Relaxed structures from a DFT study of the aqueous equilibrium [Fe(CH3N5)(OH)(H2O)4]²⁺ ⇌ [Fe(CH3N5)(OH)2(H2O)3]⁺ + H⁺; ligand, in any protonation state: 5-aminotetrazolate

They can include metastable forms and fragments. Learned potentials proposed many of the starting structures.

A dissolved species (1 C, 1 Fe, 12 H, 5 N and 5 O atoms, charge +2, sextet), relaxed in B3LYP-D4 in a continuum of water:
24
pbc="F F F"
Fe -0.84 0.009 -0.095
N 2.059 2.046 -0.154
C 2.203 0.761 0.134
N 1.228 -0.168 0.21
N 1.82 -1.348 0.519
N 3.077 -1.203 0.637
N 3.349 0.1 0.405
H 1.106 2.399 -0.283
H 2.857 2.674 -0.145
O -0.647 -0.373 -2.15
O -1.232 0.024 1.967
O -2.926 -0.231 -0.395
O -0.781 1.84 -0.249
O -0.799 -2.135 0.08
H 4.305 0.458 0.446
H -0.976 0.314 -2.755
H -0.988 -1.221 -2.482
H -1.631 -0.771 2.359
H -1.731 0.785 2.309
H -3.19 -0.886 -1.064
H -3.448 -0.434 0.401
H -1.451 2.335 -0.75
H 0.084 -2.44 0.372
H -1.445 -2.537 0.684

A dissolved species (1 C, 1 Fe, 12 H, 5 N and 5 O atoms, charge +2, sextet), relaxed in B3LYP-D4 in a continuum of water:
24
pbc="F F F"
Fe -0.716 0.129 0.423
N 1.978 1.529 -1.432
C 1.948 0.216 -1.259
N 1.014 -0.495 -0.595
N 1.37 -1.801 -0.676
N 2.447 -1.934 -1.336
N 2.835 -0.696 -1.714
H 2.751 1.972 -1.918
H 1.243 2.084 -0.985
O -1.915 -0.121 -1.278
O 0.236 0.014 2.292
O -1.055 -1.983 0.656
O -0.354 1.909 0.144
O -2.518 0.329 1.519
H 3.686 -0.55 -2.26
H -2.585 -0.825 -1.252
H -2.354 0.671 -1.632
H -0.074 -0.663 2.917
H 0.299 0.846 2.792
H -1.231 -2.297 1.559
H -0.278 -2.486 0.335
H -0.992 2.61 0.355
H -2.455 0.872 2.324
H -3.28 0.672 1.022

A dissolved species (1 C, 1 Fe, 12 H, 5 N and 5 O atoms, charge +2, sextet), relaxed in B3LYP-D4 in a continuum of water:
24
pbc="F F F"
Fe 0.277 -0.69 0.759
N -0.972 2.547 -3.295
C -1.074 1.687 -2.281
N -0.058 1.223 -1.534
N -0.646 0.415 -0.669
N -1.977 0.376 -0.869
N -2.273 1.153 -1.859
H -1.803 2.842 -3.801
H -0.064 2.912 -3.574
O 0.607 -2.291 -0.561
O -1.609 -1.426 1.282
O 1.254 -1.854 2.186
O 2.03 0.283 0.131
O 0.069 0.771 2.306
H 1.388 -2.853 -0.422
H 0.561 -2.121 -1.517
H -1.88 -1.343 2.213
H -2.307 -0.996 0.747
H 1.81 -2.608 1.928
H 1.701 -1.414 2.928
H 2.544 0.768 0.8
H 1.821 0.922 -0.582
H -0.283 0.443 3.151
H 0.884 1.252 2.53

A dissolved species with 12 outer waters (1 C, 1 Fe, 36 H, 5 N and 17 O atoms, charge +2, sextet), relaxed in B3LYP-D4 in a continuum of water:
60
pbc="F F F"
Fe -0.243 0.194 -0.287
N 2.347 2.673 -0.306
C 2.681 1.412 -0.629
N 1.849 0.365 -0.728
N 2.592 -0.689 -1.134
N 3.812 -0.346 -1.288
N 3.9 0.963 -0.981
H 1.413 2.77 0.109
H 3.085 3.288 0.032
O -0.697 0.566 -2.301
O 0.228 -0.379 1.657
O -2.229 -0.249 0.015
O -0.379 2.008 0.206
O 0.072 -1.782 -0.964
H 4.814 1.484 -1.03
H -1.038 1.493 -2.417
H -1.368 -0.072 -2.693
H -0.146 -1.243 2.01
H -0.034 0.32 2.3
H -2.622 -1.111 -0.289
H -2.62 -0.007 0.897
H -0.77 2.599 -0.47
H 1.022 -1.95 -1.119
H -0.313 -2.581 -0.507
O -2.46 -1.156 -3.27
H -2.071 -1.742 -3.938
H -2.719 -1.746 -2.525
O -3.163 -1.927 3.676
H -3.18 -1.82 4.639
H -3.218 -1.011 3.311
O 6.287 2.277 -1.127
H 6.246 3.116 -1.614
H 6.651 2.513 -0.259
O -0.763 -2.629 2.63
H -0.175 -3.042 3.309
H -1.622 -2.42 3.081
O -0.842 1.876 2.826
H -0.547 2.577 3.426
H -0.682 2.193 1.899
O -1.16 3.198 -2.251
H -1.833 3.733 -2.697
H -0.28 3.479 -2.615
O -3.147 -2.559 -0.975
H -4.044 -2.863 -0.773
H -2.526 -3.191 -0.539
O 1.467 1.007 -4.048
H 0.768 0.703 -3.428
H 2.255 0.493 -3.816
O -3.145 0.509 2.426
H -2.398 1.096 2.705
H -3.939 1.065 2.424
O 1.406 3.601 -3.07
H 1.519 2.705 -3.472
H 1.82 3.512 -2.191
O -1.105 -3.814 0.277
H -0.99 -3.508 1.219
H -0.745 -4.712 0.221
O 0.943 -3.807 4.429
H 1.539 -3.174 4.862
H 0.495 -4.257 5.162

A dissolved species (1 C, 1 Fe, 11 H, 5 N and 5 O atoms, charge +1, sextet), relaxed in B3LYP-D4 in a continuum of water:
23
pbc="F F F"
Fe -0.634 -0.325 0.8
N 0.876 2.468 -0.754
C 1.47 1.294 -0.932
N 2.605 1.031 -1.617
N 2.876 -0.292 -1.549
N 1.95 -0.821 -0.851
N 1.057 0.11 -0.447
H 1.241 3.311 -1.185
H -0.016 2.46 -0.244
O 0.191 -0.172 2.474
O -1.68 -0.959 -1.07
O 0.124 -2.38 0.584
O -1.39 1.392 0.599
O -2.355 -1.345 1.62
H 3.214 1.671 -2.128
H 0.043 0.671 2.933
H -1.359 -1.801 -1.432
H -1.594 -0.317 -1.794
H 0.309 -2.801 1.439
H 0.979 -2.351 0.109
H -2.112 1.479 -0.043
H -2.671 -0.973 2.46
H -3.125 -1.35 1.027

A dissolved species (1 C, 1 Fe, 9 H, 5 N and 4 O atoms, charge +1, sextet), relaxed in B3LYP-D4 in a continuum of water:
20
pbc="F F F"
Fe 0.065 -0.169 1.127
N -1.316 1.469 -1.694
C -0.553 0.406 -1.915
N 0.092 -0.327 -0.987
N 0.739 -1.321 -1.642
N 0.533 -1.248 -2.895
N -0.273 -0.182 -3.099
H -1.674 2.016 -2.471
H -1.29 1.854 -0.742
O -1.29 -1.285 1.675
O -0.482 1.611 1.007
O 1.146 0.247 2.912
O 1.675 -1.549 0.948
H -0.572 0.086 -4.038
H -2.155 -0.892 1.874
H -1.038 1.953 1.725
H 1.315 -0.505 3.506
H 0.759 0.946 3.465
H 2.557 -1.241 1.217
H 1.762 -1.87 0.026

A dissolved species (1 C, 1 Fe, 11 H, 5 N and 5 O atoms, charge +1, sextet), relaxed in B3LYP-D4 in a continuum of water:
23
pbc="F F F"
Fe -0.546 0.839 0.647
N 2.649 -0.721 0.024
C 1.606 -1.191 -0.651
N 1.591 -2.205 -1.546
N 0.335 -2.371 -2.017
N -0.39 -1.497 -1.439
N 0.339 -0.742 -0.586
H 3.561 -1.159 -0.054
H 2.46 0.028 0.702
O -1.572 2.187 1.435
O -0.22 2.045 -1.134
O -1.06 -0.745 2.036
O 1.14 1.122 1.439
O -2.369 0.06 -0.351
H 2.36 -2.797 -1.863
H -2.497 2.288 1.164
H -0.241 1.574 -1.983
H -0.86 2.77 -1.22
H -1.995 -0.744 2.303
H -0.552 -0.691 2.862
H 1.204 1.835 2.093
H -2.846 0.735 -0.861
H -2.095 -0.622 -0.999

A dissolved species (1 C, 1 Fe, 11 H, 5 N and 5 O atoms, charge +1, sextet), relaxed in B3LYP-D4 in a continuum of water:
23
pbc="F F F"
Fe -0.362 -0.204 -1.118
N 1.798 1.533 1.205
C 0.89 0.714 1.725
N 0.005 -0.036 1.044
N -0.716 -0.721 1.96
N -0.339 -0.445 3.145
N 0.667 0.451 3.032
H 1.789 1.644 0.183
H 2.4 2.09 1.801
O 0.953 1.111 -1.412
O -0.862 -0.749 -2.839
O 0.966 -1.913 -0.905
O -1.969 -1.517 -0.361
O -1.92 1.273 -0.817
H 1.135 0.83 3.856
H 1.212 1.282 -2.331
H -0.326 -0.393 -3.565
H 1.303 -2.242 -1.755
H 1.753 -1.75 -0.357
H -1.927 -2.421 -0.712
H -1.876 -1.599 0.611
H -1.768 2.093 -1.316
H -2.806 0.969 -1.075

A dissolved species (1 C, 1 Fe, 11 H, 5 N and 5 O atoms, charge +1, sextet), relaxed in B3LYP-D4 in a continuum of water:
23
pbc="F F F"
Fe 0.789 0.423 0.152
N -1.425 -1.528 -1.832
C -1.982 -0.546 -1.02
N -1.24 0.337 -0.328
N -2.119 1.09 0.363
N -3.316 0.667 0.111
N -3.274 -0.36 -0.758
H -0.954 -1.136 -2.653
H -2.119 -2.211 -2.139
O 0.227 2.165 1.232
O 0.933 -1.607 -0.417
O 0.325 -0.495 2.083
O 1.466 1.21 -1.361
O 2.701 0.402 1.047
H -0.759 2.191 1.189
H 0.54 2.995 0.833
H 0.125 -1.864 -0.948
H 1.696 -1.788 -0.992
H -0.02 -1.401 2.017
H -0.308 -0.012 2.641
H 2.415 1.374 -1.481
H 2.824 -0.211 1.791
H 3.476 0.305 0.47

A dissolved species (1 C, 1 Fe, 9 H, 5 N and 4 O atoms, charge +1, sextet), relaxed in B3LYP-D4 in a continuum of water:
20
pbc="F F F"
Fe 0.11 -1.098 1.02
N 0.398 3.132 -2.256
C 0.216 1.858 -1.81
N -0.036 0.8 -2.628
N -0.085 -0.251 -1.838
N 0.125 0.138 -0.602
N 0.318 1.465 -0.537
H 0.01 3.347 -3.17
H 0.303 3.873 -1.567
O 1.553 -1.928 1.723
O 0.168 0.728 2.048
O -0.493 -2.526 -0.394
O -1.556 -1.563 2.095
H 2.441 -1.839 1.335
H 0.885 0.823 2.699
H 0.298 1.432 1.364
H -0.468 -2.108 -1.286
H 0.064 -3.323 -0.442
H -2.24 -2.112 1.673
H -2.012 -0.848 2.572

A dissolved species (1 C, 1 Fe, 11 H, 5 N and 5 O atoms, charge +1, sextet), relaxed in B3LYP-D4 in a continuum of water:
23
pbc="F F F"
Fe 0.808 0.483 0.13
N -1.384 -1.438 -1.874
C -1.964 -0.491 -1.032
N -1.24 0.374 -0.302
N -2.131 1.094 0.404
N -3.324 0.667 0.125
N -3.261 -0.33 -0.776
H -0.933 -1.008 -2.687
H -2.063 -2.128 -2.197
O 0.233 2.268 1.083
O 0.972 -1.531 -0.462
O 0.344 -0.471 2.061
O 1.465 1.215 -1.423
O 2.686 0.526 1.07
H 0.595 2.435 1.97
H -0.749 2.247 1.172
H 0.17 -1.776 -1.008
H 1.746 -1.712 -1.022
H 0.168 -1.424 1.991
H -0.415 -0.099 2.54
H 1.944 0.665 -2.063
H 2.856 -0.101 1.794
H 3.478 0.536 0.508

A dissolved species (1 C, 1 Fe, 11 H, 5 N and 5 O atoms, charge +1, sextet), relaxed in B3LYP-D4 in a continuum of water:
23
pbc="F F F"
Fe -1.151 0.152 -0.624
N 3.441 -1.48 1.703
C 2.583 -0.844 0.852
N 1.249 -0.966 0.875
N 0.85 -0.229 -0.17
N 1.866 0.315 -0.785
N 2.981 -0.051 -0.173
H 4.37 -1.074 1.778
H 3.047 -1.788 2.588
O -1.56 -1.199 -1.806
O -3.108 0.858 -0.791
O -0.306 1.523 -2.004
O -1.035 1.875 0.721
O -1.449 -0.908 1.192
H -0.879 -1.852 -2.033
H -3.474 1.408 -0.079
H -3.801 0.229 -1.054
H 0.672 1.418 -1.944
H -0.54 1.339 -2.929
H -0.858 1.653 1.65
H -0.368 2.54 0.48
H -0.545 -1.207 1.462
H -1.985 -1.713 1.089

A dissolved species (1 C, 1 Fe, 11 H, 5 N and 5 O atoms, charge +1, sextet), relaxed in B3LYP-D4 in a continuum of water:
23
pbc="F F F"
Fe 0.875 -0.077 -0.505
N -2.504 0.648 -1.218
C -2.126 0.768 0.05
N -0.897 0.53 0.541
N -0.938 0.794 1.865
N -2.102 1.173 2.22
N -2.869 1.166 1.107
H -1.816 0.245 -1.865
H -3.475 0.775 -1.486
O 2.776 -0.997 -0.991
O 0.465 -2.103 0.296
O 1.725 0.054 1.535
O -0.044 -0.532 -2.088
O 1.476 1.621 -1.008
H -3.853 1.435 1.139
H 3.513 -0.365 -1.045
H 3.073 -1.696 -0.385
H 0.509 -2.816 -0.362
H 1.048 -2.381 1.021
H 2.47 0.673 1.601
H 1.032 0.404 2.132
H -0.28 -1.465 -2.214
H 1.942 2.147 -0.34

A dissolved species (1 C, 1 Fe, 11 H, 5 N and 5 O atoms, charge +1, sextet), relaxed in B3LYP-D4 in a continuum of water:
23
pbc="F F F"
Fe -0.499 0.659 0.645
N -0.352 -1.351 -2.312
C 0.824 -1.228 -1.571
N 0.875 -0.594 -0.387
N 2.16 -0.666 0.007
N 2.844 -1.284 -0.906
N 2.037 -1.656 -1.916
H -0.165 -1.627 -3.277
H -0.998 -2.03 -1.897
O 0.616 2.341 -0.024
O 0.935 0.369 2.197
O -1.642 1.672 1.659
O -1.555 0.793 -1.152
O -1.476 -1.155 1.164
H 0.551 3.119 0.555
H 1.565 2.218 -0.2
H 1.763 0.055 1.765
H 1.165 1.167 2.702
H -1.894 1.454 2.571
H -2.519 0.707 -1.066
H -1.257 0.08 -1.794
H -0.913 -1.936 1.299
H -2.064 -1.107 1.937

A dissolved species (1 C, 1 Fe, 11 H, 5 N and 5 O atoms, charge +1, sextet), relaxed in B3LYP-D4 in a continuum of water:
23
pbc="F F F"
Fe -0.083 1.163 -0.266
N -0.422 -1.224 2.414
C -0.12 -1.706 1.214
N 0.064 -0.994 0.086
N 0.363 -1.878 -0.892
N 0.375 -3.072 -0.448
N 0.077 -2.998 0.868
H -0.594 -1.846 3.196
H -0.591 -0.212 2.475
O 0.036 2.927 -0.868
O -2.104 0.762 -0.943
O 0.351 0.454 -2.327
O -0.63 1.39 1.522
O 2.058 1.092 0.112
H 0.028 -3.836 1.449
H 0.329 3.091 -1.778
H -2.775 1.144 -0.353
H -2.304 1.111 -1.827
H 0.517 -0.512 -2.291
H 1.148 0.847 -2.718
H -0.784 2.298 1.823
H 2.5 0.243 -0.06
H 2.56 1.756 -0.389

A dissolved species with 12 outer waters (1 C, 1 Fe, 35 H, 5 N and 17 O atoms, charge +1, sextet), relaxed in B3LYP-D4 in a continuum of water:
59
pbc="F F F"
Fe 0.04 0.035 -0.019
N 1.999 2.873 -0.503
C 2.465 1.741 -1.024
N 3.672 1.527 -1.587
N 3.757 0.233 -1.962
N 2.645 -0.321 -1.667
N 1.809 0.568 -1.086
H 2.563 3.716 -0.501
H 1.038 2.862 -0.144
O 1.031 -0.118 1.638
O -0.985 -0.064 -1.894
O 0.665 -2.023 -0.598
O -0.552 1.835 0.224
O -1.606 -0.946 0.812
H 4.503 2.168 -1.578
H 0.635 0.37 2.377
H -1.332 -0.97 -2.097
H -1.755 0.559 -1.901
H 0.946 -2.481 0.24
H 1.472 -1.94 -1.143
H -1.339 2.07 -0.303
H -1.721 -0.72 1.773
H -2.485 -0.721 0.4
O 4.856 2.788 1.502
H 4.422 1.898 1.551
H 5.503 2.794 2.222
O -4.792 -0.132 2.564
H -5.236 -0.884 2.985
H -3.876 -0.136 2.93
O -4.21 -2.834 -1.232
H -4.764 -2.938 -2.021
H -3.28 -2.845 -1.566
O -2.978 1.688 -1.427
H -3.548 2.106 -2.089
H -3.536 1.019 -0.958
O 5.686 3.286 -1.043
H 6.599 2.997 -1.191
H 5.513 3.137 -0.077
O 3.703 0.306 1.676
H 2.717 0.175 1.634
H 4.066 -0.309 1.022
O -4.082 -0.37 -0.074
H -4.477 -0.35 0.831
H -4.286 -1.248 -0.481
O -2.115 -0.078 3.31
H -1.757 -0.497 4.107
H -1.688 0.821 3.248
O -0.907 2.278 2.841
H -1.44 3.075 2.98
H -0.8 2.194 1.851
O -1.61 -2.68 -2.123
H -0.816 -2.765 -1.557
H -1.39 -3.116 -2.981
O 1.416 -2.757 1.881
H 1.272 -1.779 1.997
H 0.711 -3.184 2.392
O -1.117 -3.841 -4.562
H -0.474 -3.338 -5.088
H -0.742 -4.735 -4.513
